Relaxed structures: In0.8125Ga0.1875As/In0.5Ga0.5As on InP(001)

Each layer is strained to the substrate's lattice, and an alloy is one quasirandom cell.

A superlattice of the two layers (As48Ga17In31), relaxed in r2SCAN:
96
Lattice="8.3226 0 0 0 8.3226 0 0 0 35.9497" pbc="T T T"
Ga 4.211 4.209 0.81
In 8.285 4.203 0.771
In 4.2 8.283 0.781
In 8.269 8.272 0.822
As 2.175 4.195 2.184
As 6.159 4.258 2.326
As 2.094 8.305 2.306
As 6.21 8.213 2.448
In 2.124 2.127 3.792
In 6.208 2.112 3.846
In 2.111 6.207 3.845
Ga 6.198 6.196 3.86
As 0.02 2.084 5.332
As 8.225 6.224 5.264
As 4.15 2.178 5.449
As 4.247 6.144 5.381
Ga 4.176 4.174 6.875
In 8.313 4.172 6.877
In 4.173 8.307 6.882
In 8.308 8.299 6.876
As 2.183 4.175 8.327
As 6.143 4.159 8.347
As 2.087 8.317 8.445
As 6.232 0.002 8.467
In 2.124 2.123 9.979
In 6.205 2.121 9.982
In 2.122 6.206 9.973
In 6.201 6.202 9.978
As 8.316 2.098 11.509
As 0.002 6.22 11.486
As 4.175 2.174 11.632
As 4.159 6.152 11.611
Ga 4.172 4.176 13.069
In 8.305 4.173 13.09
In 4.173 8.312 13.1
In 8.3 8.307 13.056
As 2.19 4.149 14.508
As 2.063 0.02 14.621
As 6.126 4.248 14.577
As 6.248 8.222 14.691
In 6.208 2.109 16.107
In 2.11 6.21 16.106
Ga 6.198 6.2 16.099
In 2.123 2.121 16.162
As 8.217 6.134 17.52
As 4.254 6.244 17.63
As 8.3 2.19 17.657
As 4.194 2.071 17.767
Ga 4.197 4.198 19.045
Ga 8.278 4.206 19.037
In 8.283 8.282 19.049
Ga 4.206 8.28 19.068
As 2.077 4.196 20.338
As 6.237 4.246 20.465
As 2.187 8.302 20.451
As 6.138 8.23 20.579
In 2.125 2.126 21.952
In 6.208 2.115 22.01
In 2.113 6.208 22.001
Ga 6.2 6.2 21.971
As 8.205 6.239 23.385
As 0.02 2.075 23.498
As 4.273 6.137 23.506
As 4.151 2.191 23.619
Ga 4.201 4.201 25.026
In 8.289 4.195 25.014
In 4.196 8.291 25.024
In 8.28 8.281 25.02
As 2.185 4.269 26.433
As 6.141 4.163 26.546
As 2.076 8.212 26.546
As 6.238 0.007 26.659
In 2.113 2.113 27.946
Ga 2.118 6.204 27.94
Ga 6.203 2.118 27.969
Ga 6.212 6.213 27.954
As 0.005 6.142 29.259
As 8.218 2.185 29.364
As 4.163 6.238 29.366
As 4.262 2.079 29.47
Ga 4.189 4.191 30.778
Ga 8.287 4.199 30.759
Ga 4.198 8.286 30.789
In 8.293 8.292 30.784
As 2.074 4.153 32.075
As 2.192 0.016 32.187
As 6.241 4.267 32.179
As 6.135 8.212 32.292
In 2.126 2.123 33.738
In 6.212 2.114 33.695
In 2.113 6.208 33.689
Ga 6.202 6.2 33.71
As 8.224 6.251 35.102
As 8.307 2.063 35.236
As 4.253 6.13 35.217
As 4.195 2.198 35.35
